Crystal record: TaV4 (I4/m)

This crystal was modelled from TaNb4 (I4/m; itself a constructed crystal) by replacing Nb by V.

How was it computed?
Structure relaxed by r2SCAN in a DFT program. Relaxed separately: the hybrid HSE06, PBEsol and the machine-learned potential PET-MAD-S 1.6.

Computing times, on virtual CPUs of a shared AMD EPYC server
Method | k-points | One run
r2SCAN | 11×11×11 | 67 s on 1 CPU
PBEsol | 11×11×11 | 44 s on 1 CPU
r2SCAN+SOC | 11×11×11 | 68 s on 2 CPUs
HSE06 | 9×9×9 | 41 s on 6 CPUs
PET-MAD-S 1.6 | n/a | 1.6 s on 1 CPU
PBEsol+DMFT (w2dynamics) | 12×12×12 | not given
One run is the wall time to compute the 5-atom cell from scratch, at fixed geometry with those k-points, plus any analysis of its bands, orbitals and charges, which differs between methods. DMFT's k-points and times are for primitive cells, which can have fewer atoms, and one run covers its bands and all the iterations of its loop.

HSE06 tends to make a metal's bands too wide and its moments too large, so a GGA is often nearer to measurement. The density of states is a broadened average over interpolated bands, and can be 20% or more from the value at the Fermi level itself.

Where are the atoms?
The crystal is tetragonal (I4/m). Its primitive cell in POSCAR format:
TaV4
1.0
-3.4185 3.4185 1.5284
3.4185 -3.4185 1.5284
3.4185 3.4185 -1.5284
V Ta
4 1
Direct
0.1874 0.396 0.5834
0.8126 0.604 0.4166
0.604 0.1874 0.7915
0.396 0.8126 0.2085
0 0 0

What does the calculation predict?
Property | Method and value
Formation energy (eV/atom) | r2SCAN gives 0.027, HSE06 gives 0.023, PBEsol gives 0.029, PET-MAD-S 1.6 gives 0.014
Volume per atom (Å³) | r2SCAN gives 14.29, HSE06 gives 14.16, PBEsol gives 13.96, PET-MAD-S 1.6 gives 14.62
Bulk modulus (GPa) | PBEsol gives 196, PET-MAD-S 1.6 gives 146
Density of states within 0.4 eV of E_F (states/eV per atom) | r2SCAN gives 1.52, HSE06 gives 1.14, PBEsol gives 1.55
Shear modulus (GPa) | PBEsol gives 34, PET-MAD-S 1.6 gives 28
Debye temperature from elasticity (K) | PBEsol gives 272, PET-MAD-S 1.6 gives 247

It has no band gap in r2SCAN, and the states at the Fermi level are mainly V d. It has none in HSE06 either. Dynamical mean-field theory (PBEsol+DMFT in w2dynamics; U = 4.9 eV and J = 0.64 eV on V d) describes the paramagnet at 600 K. Such results depend on U and J. The paramagnet is a Fermi liquid. It has a mass enhancement of 1.3 and no large unscreened d moment.

What is known of its stability?
At 0 K, r2SCAN finds no imaginary vibration at the zone centre, though HSE06 finds it unstable against strain. In r2SCAN it is unstable against its elements.